Relaxed structures from a DFT study of the aqueous cleavage of the Si-N bond of Si(OH)3-N(CH3)2 (a cluster model of SiCN) by HF2⁻; 3 further explicit waters

They can include metastable forms and fragments. Learned potentials proposed many of the starting structures.

The reactants' complex (2 C, 2 F, 16 H, 1 N, 6 O and 1 Si atoms, charge -1, singlet), relaxed in B3LYP-D4 in a continuum of water:
28
pbc="F F F"
C 0.834 0.234 2.611
N -0.091 0.141 1.441
C -1.439 0.69 1.768
Si -0.129 -1.548 0.684
O -1.332 -1.555 -0.37
O -0.42 -2.584 1.909
O 1.364 -1.83 0.176
F -1.409 -0.466 -2.56
F 2.498 -0.309 -1.387
O 1.049 -0.811 -3.572
O -1.077 2.069 -2.145
O 1.108 1.742 -0.497
H 0.434 -0.362 3.441
H 0.914 1.287 2.914
H 1.822 -0.144 2.324
H -1.921 0.055 2.523
H -1.321 1.707 2.165
H -2.049 0.715 0.858
H -1.344 -1.086 -1.294
H -1.329 -2.723 2.212
H 1.854 -1.204 -0.487
H 1.674 1.035 -0.905
H 1.62 -0.624 -2.789
H 0.131 -0.7 -3.231
H -1.241 1.106 -2.352
H -0.898 2.487 -2.999
H 0.323 0.775 0.702
H 0.376 1.903 -1.14

The products' complex (2 C, 2 F, 16 H, 1 N, 6 O and 1 Si atoms, charge -1, singlet), relaxed in B3LYP-D4 in a continuum of water:
28
pbc="F F F"
C -1.395 1.646 -1.135
N -1.12 0.226 -0.829
C -2.325 -0.606 -0.628
Si 1.416 -1.525 1.1
O 0.625 -0.159 1.239
O 1.27 -2.316 -0.314
O 1.051 -2.674 2.227
F 3.014 -1.228 1.304
F 0.688 -0.973 -2.378
O 2.363 1.074 -2.132
O 1.843 2.061 0.47
O -1.421 0.164 2.919
H -1.942 2.098 -0.297
H -1.998 1.712 -2.051
H -0.441 2.167 -1.28
H -2.916 -0.196 0.203
H -2.928 -0.606 -1.546
H -2.011 -1.63 -0.388
H -0.505 0.155 0.027
H 1.061 -1.793 -1.154
H 1.03 -2.393 3.154
H -0.519 -0.2 -1.581
H 2.199 1.428 -1.23
H 1.744 0.308 -2.224
H 2.657 2.152 0.987
H 1.406 1.228 0.817
H -0.652 0.024 2.299
H -2.192 -0.144 2.421

An intermediate (2 C, 2 F, 16 H, 1 N, 6 O and 1 Si atoms, charge -1, singlet), relaxed in B3LYP-D4 in a continuum of water:
28
pbc="F F F"
C -1.046 0.356 1.512
N 0.105 0.257 0.577
C 1.323 -0.154 1.323
Si 0.351 1.843 -0.567
O -1.21 1.612 -1.123
O 1.589 1.025 -1.338
O 0.642 2.718 0.82
F 0.563 3.23 -1.567
F -0.53 -2.236 -0.694
O -2.504 -0.831 -1.701
O -0.604 -3.489 1.575
O 1.651 -1.709 -2.057
H -1.175 -0.601 2.036
H -1.958 0.591 0.955
H -0.852 1.147 2.248
H 2.153 -0.3 0.625
H 1.125 -1.095 1.855
H 1.587 0.624 2.049
H -1.492 2.271 -1.773
H 2.013 1.536 -2.043
H 0.827 3.655 0.662
H -0.116 -0.537 -0.051
H -1.802 -1.432 -1.342
H -2.13 0.058 -1.528
H -0.485 -2.805 2.251
H -0.573 -2.993 0.71
H 0.836 -1.987 -1.566
H 1.71 -0.754 -1.847
